Relaxed point defects in Cd2SnGeN4 (Pmn21)

Each is one defect in a periodic cell, named by the atoms that it adds and removes. Nearby atoms may have rearranged, and its site needn't be the most stable one. Unless it was free, the lattice is the bulk crystal's, which may come from another functional.

One Cd vacancy (Cd15Ge8N32Sn8, charge -1, atomic moments summing to 0.7 μB), loosely relaxed in r2SCAN:
63
Lattice="6.6041 6.1812 -5.6016 6.6041 -6.1812 -5.6016 -6.6041 6.1812 -5.6016" pbc="T T T"
N 6.605 5.459 -14.755
Cd 4.96 4.095 -14.02
Cd 8.246 4.092 -14.015
N 3.324 6.932 -11.955
N 4.848 4.266 -11.756
N 8.352 4.253 -11.754
N 1.753 10.41 -11.752
N 1.748 4.292 -11.731
Cd 4.772 2.108 -11.222
Cd 8.271 2.088 -11.215
Ge 3.275 5.198 -11.217
Sn 0.036 5.277 -11.219
Sn 6.597 5.263 -11.218
Cd 1.657 8.248 -11.204
Sn 0.049 11.476 -11.199
N 3.314 -0.931 -9.354
N 9.887 -0.922 -9.344
N 3.325 5.288 -9.346
N 6.624 -0.727 -9.155
N 6.611 5.442 -9.169
N -0.013 5.476 -9.158
N 5.032 1.912 -8.967
N 8.161 1.907 -8.956
N -1.558 1.912 -8.949
N 1.549 1.917 -8.891
N -1.585 8.101 -8.943
N 1.55 8.095 -8.926
Sn 3.262 0.913 -8.452
Cd 1.639 4.049 -8.535
Cd 4.982 -2.083 -8.403
Sn 9.91 0.895 -8.407
Ge 0.023 1.002 -8.404
Ge 6.591 0.988 -8.41
Cd -1.633 4.087 -8.421
Cd 4.964 4.08 -8.407
Cd 8.246 4.072 -8.418
Sn 3.309 7.086 -8.4
Ge -0.025 7.174 -8.398
Cd 8.25 -2.138 -8.322
N -0.017 0.892 -6.536
N 6.583 0.933 -6.549
N -0.053 7.126 -6.523
N 3.312 0.706 -6.382
N -3.33 6.844 -6.387
N 3.363 6.936 -6.334
N 1.763 4.302 -6.202
N 4.878 -1.914 -6.143
N -1.713 4.258 -6.149
N 4.887 4.279 -6.138
Cd 1.67 2.109 -5.693
Cd 5.106 -4.065 -5.601
Ge 3.312 -0.99 -5.614
Cd -1.647 2.093 -5.604
Cd 4.919 2.095 -5.617
Ge -3.296 5.159 -5.609
Ge 3.319 5.197 -5.602
Sn 0.024 5.284 -5.604
N 3.297 -0.92 -3.753
N 1.552 1.92 -3.423
N -1.554 1.923 -3.336
Sn 3.26 0.902 -2.82
Ge 0.019 0.983 -2.838
N 0.045 0.891 -0.99

One Ge vacancy (Cd16Ge7N32Sn8, charge -4), relaxed in r2SCAN:
63
Lattice="6.6041 6.1812 -5.6016 6.6041 -6.1812 -5.6016 -6.6041 6.1812 -5.6016" pbc="T T T"
N 6.604 5.278 -14.814
Cd 4.989 4.141 -13.995
Cd 8.22 4.142 -13.994
Sn 3.344 7.112 -14.027
N 3.263 6.893 -11.966
N 1.723 4.268 -11.769
N 1.792 10.431 -11.823
N 4.849 4.251 -11.724
N 8.36 4.252 -11.724
Cd 1.616 2.054 -11.167
Cd 4.902 2.095 -11.177
Cd 8.308 2.095 -11.177
Ge 3.288 5.192 -11.217
Sn 0.001 5.282 -11.194
Sn 6.604 5.352 -11.22
Cd 1.687 8.298 -11.196
Sn 0.001 11.401 -11.178
N 3.332 -0.91 -9.353
N 9.878 -0.91 -9.353
N 3.297 5.295 -9.366
N 6.605 -0.745 -9.121
N 1.827 2.114 -9.052
N 6.604 5.397 -9.121
N 0.001 5.489 -9.141
N -1.822 2.112 -9.05
N 5.087 1.873 -8.937
N 8.124 1.872 -8.937
N -1.57 8.103 -8.931
N 1.572 8.103 -8.931
Cd 4.923 4.041 -8.464
Cd 8.285 4.041 -8.464
Cd 4.951 -2.112 -8.416
Cd 8.258 -2.112 -8.417
Sn 3.263 0.932 -8.426
Ge 6.606 0.972 -8.372
Cd -1.625 4.094 -8.379
Cd 1.626 4.094 -8.378
Sn 3.312 7.083 -8.416
Ge 0.002 7.196 -8.389
N 0.001 0.928 -6.513
N 6.606 0.929 -6.502
N 0.002 7.119 -6.524
N 3.344 0.712 -6.365
N -3.289 6.889 -6.379
N 3.292 6.889 -6.379
N 4.883 -1.913 -6.166
N 4.814 4.25 -6.221
N -1.72 4.28 -6.114
N 1.723 4.28 -6.113
Cd -1.611 2.067 -5.69
Cd 1.613 2.066 -5.691
Cd 4.989 -4.127 -5.565
Ge 3.317 -0.989 -5.615
Cd 4.921 2.117 -5.594
Ge -3.298 5.19 -5.609
Ge 3.3 5.19 -5.609
Sn 0.001 5.301 -5.574
N 3.308 -0.886 -3.764
N -1.552 1.909 -3.341
N 1.554 1.909 -3.341
Ge 0.001 0.945 -2.812
Sn 3.294 0.902 -2.815
N 0.001 0.855 -0.958

One Ge vacancy (Cd16Ge7N32Sn8, charge -3, atomic moments summing to 0.7 μB), loosely relaxed in r2SCAN:
63
Lattice="6.6041 6.1812 -5.6016 6.6041 -6.1812 -5.6016 -6.6041 6.1812 -5.6016" pbc="T T T"
N 6.606 5.32 -14.806
Cd 5.003 4.134 -14.002
Cd 8.207 4.132 -14.002
Sn 3.325 7.083 -14.009
N 3.279 6.894 -11.953
N 1.729 4.26 -11.756
N 1.79 10.43 -11.82
N 4.857 4.257 -11.729
N 8.355 4.256 -11.73
Cd 1.615 2.045 -11.188
Cd 4.919 2.101 -11.19
Cd 8.294 2.1 -11.189
Ge 3.296 5.185 -11.209
Sn 0.001 5.279 -11.194
Sn 6.606 5.366 -11.245
Cd 1.685 8.296 -11.196
Sn 0.001 11.397 -11.175
N 3.299 5.283 -9.356
N 3.327 -0.922 -9.35
N 9.882 -0.921 -9.349
N 6.604 -0.743 -9.12
N 6.605 5.416 -9.149
N 0 5.483 -9.143
N -1.839 2.118 -9.048
N 1.843 2.117 -9.05
N 5.074 1.881 -8.939
N 8.133 1.881 -8.939
N -1.569 8.099 -8.933
N 1.572 8.097 -8.935
Cd 4.948 4.055 -8.458
Cd 8.263 4.055 -8.459
Cd 4.954 -2.118 -8.411
Cd 8.254 -2.116 -8.411
Sn 3.283 0.898 -8.405
Ge 6.604 0.972 -8.375
Cd -1.629 4.117 -8.37
Cd 1.628 4.117 -8.369
Sn 3.311 7.082 -8.413
Ge 0.001 7.193 -8.391
N 0.003 0.941 -6.587
N 6.606 0.924 -6.508
N 0.002 7.113 -6.527
N -3.29 6.895 -6.368
N 3.292 6.893 -6.369
N 3.328 0.714 -6.35
N 4.877 -1.921 -6.156
N 4.817 4.248 -6.218
N -1.722 4.279 -6.113
N 1.724 4.278 -6.113
Cd -1.597 2.07 -5.68
Cd 1.6 2.071 -5.676
Cd 4.988 -4.136 -5.584
Ge 3.311 -0.996 -5.607
Cd 4.923 2.115 -5.593
Ge -3.3 5.188 -5.608
Ge 3.302 5.187 -5.607
Sn 0.001 5.301 -5.572
N 3.306 -0.895 -3.754
N -1.554 1.906 -3.347
N 1.555 1.908 -3.344
Sn 3.295 0.903 -2.81
Ge 0.001 0.95 -2.815
N 0 0.853 -0.96

One Sn vacancy (Cd16Ge8N32Sn7, charge -3, atomic moments summing to 0.7 μB), loosely relaxed in r2SCAN:
63
Lattice="6.6041 6.1812 -5.6016 6.6041 -6.1812 -5.6016 -6.6041 6.1812 -5.6016" pbc="T T T"
N 6.604 5.446 -14.74
Cd 4.94 4.065 -14.015
Cd 8.266 4.065 -14.015
N 6.604 1.226 -12.004
N 3.319 6.925 -11.964
N 1.962 4.132 -11.873
N 4.917 4.323 -11.772
N 8.299 4.321 -11.772
N 1.722 10.389 -11.713
Ge 3.301 5.183 -11.257
Cd 1.648 2.116 -11.239
Cd 4.828 2.173 -11.188
Cd 8.378 2.172 -11.185
Sn 6.607 5.321 -11.192
Cd 1.542 8.123 -11.246
Sn 0 11.433 -11.191
N 3.291 -0.919 -9.352
N 9.916 -0.918 -9.352
N 6.604 -0.664 -9.416
N 3.334 5.287 -9.386
N 6.605 5.46 -9.132
N -1.553 1.887 -8.967
N 1.552 1.887 -8.967
N 5.001 1.943 -8.965
N 8.205 1.943 -8.962
N -1.552 8.08 -8.97
N 1.553 8.08 -8.968
Cd -1.659 4.072 -8.563
Cd 1.659 4.072 -8.565
Ge 6.603 0.975 -8.488
Cd 5.085 -1.985 -8.405
Cd 8.123 -1.984 -8.403
Sn 3.298 0.891 -8.416
Sn 9.91 0.891 -8.415
Ge 0 0.981 -8.398
Cd 4.953 4.091 -8.378
Cd 8.255 4.091 -8.377
Sn 3.307 7.083 -8.418
Ge 0 7.231 -8.258
N 0 5.405 -8.239
N 6.607 0.79 -6.676
N 0.003 0.955 -6.533
N 3.289 0.746 -6.363
N -3.316 6.862 -6.375
N 3.318 6.867 -6.374
N 4.652 -2.042 -6.27
N -1.801 4.234 -6.186
N 1.802 4.237 -6.188
N 4.883 4.21 -6.113
Sn 0 5.356 -5.965
Ge 3.306 -0.994 -5.655
Cd 4.959 -4.063 -5.638
Cd 5.068 1.944 -5.648
Cd -1.677 2.131 -5.596
Cd 1.681 2.134 -5.597
Ge -3.308 5.152 -5.61
Ge 3.309 5.155 -5.61
N 3.271 -0.894 -3.784
N -1.55 1.933 -3.335
N 1.551 1.933 -3.337
Sn 3.298 0.903 -2.816
Ge 0.001 0.997 -2.792
N 0.001 0.884 -0.931

One interstitial N atom (Cd16Ge8N33Sn8, charge +1), loosely relaxed in r2SCAN:
65
Lattice="6.6041 6.1812 -5.6016 6.6041 -6.1812 -5.6016 -6.6041 6.1812 -5.6016" pbc="T T T"
N 6.627 5.473 -14.738
Cd 4.964 4.111 -14.031
Sn 3.301 7.094 -13.975
Cd 8.196 4.064 -13.941
N 3.301 6.937 -11.925
N 1.717 4.389 -11.789
N 4.888 4.392 -11.79
N 1.704 10.368 -11.772
N 8.334 4.252 -11.712
Cd 8.31 2.071 -11.204
Ge 3.301 5.226 -11.194
Sn 6.637 5.347 -11.184
Cd 1.629 8.227 -11.162
Sn 0.015 11.456 -11.175
N 3.31 1.342 -11.076
Cd 1.314 2.379 -11.109
Cd 5.295 2.385 -11.104
N 3.303 -1.061 -9.308
N 9.905 -0.892 -9.329
N 3.301 5.257 -9.337
N 6.581 -0.709 -9.135
N -0.011 5.469 -9.131
N 6.613 5.465 -9.132
N -1.572 1.912 -8.947
N 1.513 1.949 -8.932
N 5.09 1.948 -8.93
N 8.173 1.913 -8.947
N -1.561 8.12 -8.947
N 1.547 8.089 -8.91
Sn 3.303 0.883 -8.61
Cd 8.243 -2.072 -8.429
Ge -0.015 1.001 -8.385
Ge 6.619 1 -8.383
Cd -1.643 4.077 -8.445
Cd 1.637 4.115 -8.362
Cd 4.963 4.113 -8.362
Cd 8.247 4.077 -8.445
Sn 3.304 7.077 -8.411
Ge -0.013 7.171 -8.382
Cd 5.012 -2.119 -8.339
N 3.303 0.696 -6.489
N 0.032 0.953 -6.534
N 6.576 0.953 -6.532
N -0.054 7.088 -6.522
N 3.303 6.896 -6.364
N -3.29 6.617 -6.338
N -1.699 4.182 -6.168
N 4.875 -1.93 -6.109
N 1.741 4.284 -6.116
N 4.865 4.283 -6.116
Ge 3.302 -0.977 -5.654
Cd 1.725 2.102 -5.669
Cd 4.881 2.102 -5.669
Cd 4.902 -4.112 -5.603
Sn 6.571 -0.835 -5.582
Cd -1.628 2.042 -5.561
Ge 3.303 5.207 -5.579
Sn -0.013 5.274 -5.572
Ge -3.299 4.854 -5.512
N 3.302 -0.909 -3.784
N -1.545 1.906 -3.309
N 1.563 1.936 -3.345
Sn 3.305 0.915 -2.919
Ge 0.015 0.986 -2.782
N 0.057 0.904 -0.923

One interstitial N atom (Cd16Ge8N33Sn8, charge +3), loosely relaxed in r2SCAN:
65
Lattice="6.6041 6.1812 -5.6016 6.6041 -6.1812 -5.6016 -6.6041 6.1812 -5.6016" pbc="T T T"
N 6.572 5.413 -14.772
Cd 4.943 4.086 -13.994
Cd 8.25 4.187 -13.971
N 3.281 6.947 -11.986
N 1.724 4.216 -11.905
N 1.744 10.461 -11.783
N 4.81 4.288 -11.695
N 8.343 4.303 -11.716
Ge 3.216 5.206 -11.41
Cd 1.655 2.092 -11.268
Cd 4.909 2.115 -11.203
Cd 8.262 2.153 -11.176
Sn 6.575 5.291 -11.208
Cd 1.666 8.323 -11.204
N 2.894 5.382 -9.476
N 3.331 -0.96 -9.373
N 0.486 5.635 -9.389
N 9.935 -0.875 -9.313
N 6.519 5.448 -9.156
N 6.585 -0.658 -9.126
N 1.566 1.785 -9.038
N 5.016 1.963 -8.965
N 8.163 1.982 -8.955
N -1.543 8.087 -8.971
N -1.535 1.922 -8.948
N 1.696 5.485 -8.861
N 1.592 8.225 -8.919
Cd 8.241 -2.119 -8.574
Cd 4.986 -2.105 -8.443
Sn 3.352 0.834 -8.439
Ge -0.024 0.92 -8.425
Sn 9.889 0.954 -8.433
Ge 6.603 1.075 -8.426
Cd -1.68 4.035 -8.389
Cd 4.949 4.094 -8.396
Cd 8.246 4.148 -8.437
Sn -3.269 7.063 -8.362
Sn 3.318 7.274 -8.281
Ge 0.037 7.376 -8.334
Cd 1.628 3.465 -7.817
N 0 0.916 -6.563
N 6.609 0.999 -6.572
N 0.012 7.13 -6.528
N 3.33 0.717 -6.383
N -3.284 6.902 -6.333
N 3.288 6.932 -6.291
N 4.874 -1.918 -6.152
N -1.715 4.28 -6.175
N 4.823 4.28 -6.172
Sn 6.63 -0.89 -5.876
N 1.72 4.237 -5.881
Cd 4.98 -4.071 -5.579
Ge 3.322 -0.978 -5.609
Cd -1.657 2.103 -5.638
Cd 4.925 2.118 -5.628
Ge -3.304 5.183 -5.623
Ge 3.316 5.221 -5.554
Sn -0.03 5.334 -5.563
Sn 6.599 5.261 -5.616
Cd 1.676 1.914 -5.46
N 3.406 -0.907 -3.745
N -1.542 1.904 -3.378
N 1.57 1.854 -3.284
Ge -0.006 0.961 -2.769
N -0.027 0.898 -0.928

One interstitial N atom (Cd16Ge8N33Sn8, charge -1), loosely relaxed in r2SCAN:
65
Lattice="6.6041 6.1812 -5.6016 6.6041 -6.1812 -5.6016 -6.6041 6.1812 -5.6016" pbc="T T T"
N 6.597 5.469 -14.747
Cd 4.935 4.133 -13.978
Cd 8.234 4.098 -14.002
N 6.564 0.992 -12.077
N 2.346 4.007 -11.967
N 3.348 6.939 -11.968
N 5.069 4.312 -11.743
N 8.344 4.269 -11.748
N 1.741 10.41 -11.686
Cd 8.263 2.121 -11.182
Cd 4.847 2.168 -11.2
N 1.135 3.909 -11.172
Ge 3.51 5.219 -11.238
Sn 6.702 5.342 -11.168
Cd 1.674 8.224 -11.177
Cd 1.608 1.8 -11.095
N 9.921 -0.873 -9.397
N 3.339 5.32 -9.384
N 3.32 -0.931 -9.306
N 6.626 -0.718 -9.145
N 6.606 5.452 -9.127
N -0.159 5.559 -9.068
N -1.539 1.932 -8.942
N 5.037 1.909 -8.935
N 8.162 1.932 -8.92
N 1.523 8.111 -8.917
N -1.614 8.163 -8.899
N 1.599 1.867 -8.847
Cd 1.571 4.111 -8.682
Cd 5.001 -2.091 -8.368
Cd 8.275 -2.097 -8.446
Sn 9.917 0.913 -8.417
Ge 0.01 0.992 -8.366
Ge 6.603 0.995 -8.392
Cd -1.686 4.084 -8.358
Cd 4.942 4.088 -8.422
Sn 3.282 7.102 -8.398
Sn 3.327 0.874 -8.338
Cd 8.223 4.088 -8.344
Ge -0.061 7.235 -8.332
N 6.581 0.946 -6.53
N 0.013 0.96 -6.509
N 3.301 6.954 -6.354
N 3.291 0.741 -6.285
N 1.729 4.332 -6.25
N -3.287 6.851 -6.341
N 4.826 4.253 -6.166
N 4.723 -1.904 -6.133
N -1.728 4.268 -6.105
Cd 4.993 -4.046 -5.611
Ge 3.236 -0.976 -5.556
Cd -1.646 2.117 -5.576
Cd 4.914 2.123 -5.558
Cd 1.668 2.193 -5.647
Ge -3.293 5.163 -5.563
Ge 3.284 5.23 -5.648
Sn 6.569 5.225 -5.589
Sn 0.007 5.321 -5.615
Sn 6.381 -0.827 -5.524
N 3.252 -0.903 -3.698
N 1.521 1.908 -3.371
N -1.571 1.93 -3.324
Sn 3.262 0.926 -2.779
Ge -0.021 0.98 -2.795
N -0.073 0.822 -0.957

One interstitial N atom (Cd16Ge8N33Sn8, charge -3), loosely relaxed in r2SCAN:
65
Lattice="6.6041 6.1812 -5.6016 6.6041 -6.1812 -5.6016 -6.6041 6.1812 -5.6016" pbc="T T T"
N 6.607 5.443 -14.777
Cd 4.93 4.172 -13.992
Cd 8.285 4.173 -13.991
Sn 3.23 6.983 -13.926
N 6.606 1.063 -12.083
N 1.896 4.342 -11.943
N 3.302 6.955 -11.866
N 4.895 4.287 -11.734
N 8.32 4.286 -11.732
N 1.751 10.408 -11.742
Cd 4.873 2.128 -11.162
Cd 8.34 2.127 -11.162
Cd 1.617 2.156 -11.167
Ge 3.326 5.213 -11.212
Sn 6.608 5.297 -11.196
Cd 1.594 8.224 -11.169
Sn 0.005 5.068 -11.132
N -0.003 3.294 -10.14
N 3.362 -0.95 -9.391
N 9.847 -0.954 -9.388
N 3.286 5.247 -9.339
N 6.604 -0.725 -9.23
N 6.606 5.386 -9.15
N 0.005 5.736 -9.123
N 5.058 1.884 -8.908
N 8.15 1.883 -8.908
N -1.602 8.215 -8.895
N 1.607 8.217 -8.894
N -1.68 1.747 -8.818
N 1.676 1.755 -8.83
Cd 5.004 -2.159 -8.486
Cd 8.201 -2.159 -8.487
Cd -1.52 4.033 -8.55
Cd 1.523 4.034 -8.547
Ge 6.604 0.936 -8.373
Ge -0.001 0.995 -8.422
Cd 4.928 4.06 -8.396
Cd 8.286 4.059 -8.4
Sn 3.296 7.079 -8.419
Ge 0.003 7.344 -8.352
Sn 3.371 0.806 -8.329
N 6.606 0.783 -6.521
N 0.005 0.912 -6.537
N -3.333 6.919 -6.364
N 3.339 6.919 -6.363
N 4.717 -1.837 -6.342
N 3.304 0.775 -6.269
N -1.724 4.315 -6.237
N 1.728 4.316 -6.234
N 4.857 4.227 -6.137
Cd -1.648 2.149 -5.685
Cd 1.653 2.151 -5.679
Sn 0.001 5.355 -5.688
Cd 4.985 -4.023 -5.559
Ge 3.284 -0.965 -5.612
Cd 5.011 2.041 -5.569
Ge -3.294 5.196 -5.64
Ge 3.298 5.196 -5.638
Sn 6.606 5.269 -5.622
N 3.324 -0.931 -3.74
N -1.544 1.853 -3.413
N 1.547 1.854 -3.41
Ge 0.001 0.926 -2.825
Sn 3.313 0.898 -2.817
N 0.002 0.848 -0.996

One interstitial N atom (Cd16Ge8N33Sn8, charge +2, atomic moments summing to 0.7 μB), loosely relaxed in r2SCAN:
65
Lattice="6.6041 6.1812 -5.6016 6.6041 -6.1812 -5.6016 -6.6041 6.1812 -5.6016" pbc="T T T"
N 6.563 5.402 -14.778
Cd 4.931 4.082 -13.983
Cd 8.246 4.176 -13.976
N 3.291 6.965 -11.995
N 1.721 4.247 -11.885
N 1.744 10.464 -11.786
N 4.8 4.299 -11.686
N 8.34 4.302 -11.716
Ge 3.21 5.238 -11.361
Cd 1.658 2.115 -11.258
Cd 4.927 2.117 -11.211
Cd 8.262 2.139 -11.203
Sn 6.571 5.288 -11.202
Cd 1.671 8.323 -11.206
N 2.913 5.431 -9.453
N 3.339 -0.978 -9.379
N 9.946 -0.85 -9.313
N 0.397 5.62 -9.34
N 6.578 -0.644 -9.139
N 6.515 5.451 -9.147
N 1.577 1.751 -9.033
N -1.517 1.946 -8.95
N 5.016 1.975 -8.962
N 8.164 1.985 -8.97
N -1.549 8.092 -8.973
N 1.593 8.224 -8.931
N 1.648 5.304 -8.806
Cd 8.243 -2.087 -8.56
Cd 5.003 -2.106 -8.432
Sn 3.365 0.817 -8.444
Ge -0.022 0.912 -8.431
Sn 9.904 0.979 -8.434
Ge 6.604 1.08 -8.426
Cd -1.549 4.107 -8.448
Cd 4.845 4.139 -8.448
Cd 8.245 4.145 -8.439
Sn -3.265 7.065 -8.359
Ge 0.047 7.327 -8.388
Sn 3.306 7.23 -8.342
Cd 1.642 3.417 -7.776
N 0.001 0.91 -6.565
N 6.61 1 -6.572
N 0.009 7.126 -6.559
N 3.332 0.712 -6.384
N -3.286 6.91 -6.326
N 3.285 6.923 -6.327
N -1.711 4.287 -6.204
N 4.818 4.284 -6.194
N 4.877 -1.912 -6.148
Sn 6.628 -0.871 -5.811
N 1.722 4.212 -5.816
Cd 4.96 -4.077 -5.592
Ge 3.321 -0.981 -5.604
Cd -1.649 2.121 -5.642
Cd 4.926 2.128 -5.634
Ge -3.297 5.182 -5.633
Ge 3.311 5.222 -5.556
Sn -0.023 5.335 -5.577
Sn 6.593 5.258 -5.627
Cd 1.679 1.894 -5.438
N 3.401 -0.911 -3.74
N -1.534 1.913 -3.374
N 1.575 1.868 -3.262
Ge -0.008 0.969 -2.763
N -0.02 0.906 -0.919

One interstitial Ge atom (Cd16Ge9N32Sn8, charge +4), loosely relaxed in r2SCAN:
65
Lattice="6.6041 6.1812 -5.6016 6.6041 -6.1812 -5.6016 -6.6041 6.1812 -5.6016" pbc="T T T"
N 6.667 5.593 -14.796
Cd 8.192 4.059 -14.063
Cd 5.054 4.094 -14.048
Sn 3.295 7.165 -13.98
N 3.255 6.923 -11.934
N 4.84 4.268 -11.782
N 8.292 4.295 -11.822
N 1.69 10.455 -11.833
Cd 1.651 1.979 -11.486
N 1.638 4.257 -11.443
Cd 4.969 2.098 -11.293
Ge 3.339 5.226 -11.28
Sn 6.577 5.317 -11.31
Cd 8.226 2.141 -11.236
Cd 1.647 8.322 -11.215
Ge 1.509 4.22 -9.516
N 3.236 -0.97 -9.438
N 3.17 5.131 -9.32
N 0.045 5.369 -9.287
N 6.62 5.512 -9.255
N 9.972 -0.866 -9.206
N 6.529 -0.694 -9.141
N -1.598 1.994 -8.986
N 5.034 1.96 -9.025
N 8.164 1.951 -8.988
N 1.545 2.277 -9.033
N 1.573 8.049 -8.977
N -1.507 8.065 -8.976
Cd 8.211 -2.059 -8.598
Sn 3.375 0.806 -8.557
Cd 4.902 -2.168 -8.516
Ge 6.607 1.047 -8.467
Ge -0.042 1.122 -8.452
Cd 5.145 4.125 -8.505
Cd 8.263 4.127 -8.492
Cd -1.694 4.126 -8.445
Sn -3.266 7.081 -8.43
Ge 0.039 7.141 -8.422
Sn 3.262 7.038 -8.35
Cd 2.777 3.277 -7.34
N -0.03 0.979 -6.608
N 6.592 1.018 -6.608
N 0.017 7.055 -6.586
N 3.238 0.806 -6.483
N -3.258 6.88 -6.391
N 4.743 -1.896 -6.273
N 3.254 6.928 -6.308
N -1.768 4.253 -6.202
N 4.765 4.286 -6.161
Sn 6.398 -0.807 -5.832
N 1.73 4.258 -5.783
Ge 3.219 -0.94 -5.699
Ge -3.34 5.158 -5.692
Cd 4.886 -4.031 -5.628
Cd -1.707 2.118 -5.627
Cd 4.943 2.106 -5.587
Sn -0.062 5.281 -5.612
Sn 6.574 5.281 -5.627
Cd 1.487 1.928 -5.359
Ge 3.293 5.299 -5.445
N 3.308 -0.855 -3.846
N -1.63 1.841 -3.384
N 1.543 1.935 -3.179
Ge -0.062 0.979 -2.796
N -0.119 0.899 -0.954

One interstitial Ge atom (Cd16Ge9N32Sn8, charge +2), loosely relaxed in r2SCAN:
65
Lattice="6.6041 6.1812 -5.6016 6.6041 -6.1812 -5.6016 -6.6041 6.1812 -5.6016" pbc="T T T"
N 6.518 5.331 -14.799
Cd 4.884 4.064 -14.033
Cd 8.227 4.13 -14.027
N 3.302 7.021 -12.067
N 4.846 4.285 -11.784
N 8.318 4.274 -11.77
N 1.731 10.45 -11.794
N 1.676 4.375 -11.423
Ge 3.388 5.346 -11.368
Cd 4.924 2.111 -11.261
Cd 8.241 2.114 -11.288
Cd 1.653 2.056 -11.233
Sn 6.59 5.262 -11.208
Cd 1.682 8.315 -11.203
Ge 1.589 4.682 -9.463
N 3.297 5.487 -9.485
N 3.35 -1.043 -9.4
N -0.019 5.681 -9.447
N 9.907 -0.829 -9.307
N 6.56 5.447 -9.158
N 6.572 -0.635 -9.115
N 8.166 1.999 -9.055
N 1.594 1.572 -9.026
N -1.48 1.938 -8.972
N 4.996 1.966 -9.022
N -1.603 8.12 -8.966
N 1.574 8.159 -8.956
Cd 8.221 -2.092 -8.615
Cd 4.999 -2.155 -8.484
Ge -0.022 0.832 -8.451
Sn 3.388 0.754 -8.463
Sn 9.912 1.026 -8.498
Ge 6.605 1.131 -8.496
Cd -1.52 4.133 -8.504
Cd 4.852 4.125 -8.459
Ge -0.008 7.282 -8.454
Cd 8.238 4.122 -8.433
Sn -3.26 7.032 -8.358
Sn 3.325 7.211 -8.373
Cd 1.537 3.197 -7.584
N 0.016 0.892 -6.57
N 6.606 1.11 -6.648
N -0.008 7.083 -6.608
N 3.372 0.675 -6.39
N 3.276 6.903 -6.351
N -3.291 6.886 -6.33
N 4.8 -1.962 -6.225
N -1.716 4.278 -6.237
N 4.796 4.284 -6.203
Sn 6.403 -0.736 -5.919
Cd -1.618 2.128 -5.663
N 1.701 4.184 -5.723
Cd 4.958 -4.094 -5.607
Ge 3.276 -1.025 -5.62
Cd 4.9 2.155 -5.619
Ge -3.303 5.152 -5.647
Ge 3.29 5.214 -5.56
Sn 6.578 5.238 -5.64
Sn -0.045 5.325 -5.577
Cd 1.717 1.762 -5.344
N 3.336 -0.932 -3.762
N -1.513 1.906 -3.392
N 1.579 1.89 -3.188
Ge -0.014 0.955 -2.764
N -0.028 0.89 -0.922

One interstitial Ge atom (Cd16Ge9N32Sn8, charge +3, atomic moments summing to 0.8 μB), loosely relaxed in r2SCAN:
65
Lattice="6.6041 6.1812 -5.6016 6.6041 -6.1812 -5.6016 -6.6041 6.1812 -5.6016" pbc="T T T"
N 6.554 5.365 -14.801
Cd 4.92 4.057 -14.049
Cd 8.227 4.105 -14.029
N 3.304 7.005 -12.05
N 4.865 4.287 -11.797
N 8.317 4.276 -11.779
N 1.731 10.451 -11.801
N 1.685 4.357 -11.413
Ge 3.409 5.331 -11.367
Cd 1.652 2.048 -11.314
Cd 4.934 2.122 -11.254
Cd 8.243 2.123 -11.264
Sn 6.601 5.282 -11.226
Cd 1.684 8.319 -11.209
Ge 1.616 4.67 -9.508
N 3.306 5.436 -9.453
N 3.316 -1.004 -9.397
N 0.002 5.602 -9.384
N 9.916 -0.854 -9.311
N 6.569 5.461 -9.177
N 6.566 -0.652 -9.105
N 1.57 1.671 -9.066
N -1.514 1.937 -8.973
N 5.009 1.963 -9.013
N 8.16 1.987 -9.031
N -1.57 8.096 -8.981
N 1.58 8.129 -8.964
Cd 8.217 -2.094 -8.635
Cd 4.965 -2.148 -8.487
Sn 3.38 0.79 -8.472
Ge -0.047 0.864 -8.461
Sn 9.896 1.001 -8.487
Ge 6.604 1.11 -8.475
Cd -1.579 4.113 -8.477
Cd 4.909 4.114 -8.444
Cd 8.238 4.124 -8.444
Sn -3.246 7.035 -8.362
Sn 3.329 7.199 -8.362
Ge 0.009 7.259 -8.432
Cd 1.516 3.185 -7.561
N 0.036 0.928 -6.583
N 6.608 1.082 -6.622
N -0.002 7.094 -6.591
N 3.348 0.694 -6.403
N -3.276 6.892 -6.334
N 3.272 6.909 -6.343
N 4.79 -1.958 -6.226
N -1.727 4.28 -6.219
N 4.802 4.284 -6.196
Sn 6.395 -0.76 -5.897
N 1.692 4.217 -5.78
Cd -1.623 2.13 -5.661
Cd 4.949 -4.089 -5.606
Ge 3.266 -1.014 -5.632
Cd 4.9 2.154 -5.627
Ge -3.313 5.161 -5.646
Ge 3.302 5.223 -5.566
Sn 6.584 5.24 -5.645
Sn -0.068 5.341 -5.568
Cd 1.722 1.773 -5.311
N 3.333 -0.919 -3.775
N -1.527 1.905 -3.398
N 1.583 1.898 -3.166
Ge -0.022 0.959 -2.77
N -0.047 0.888 -0.93
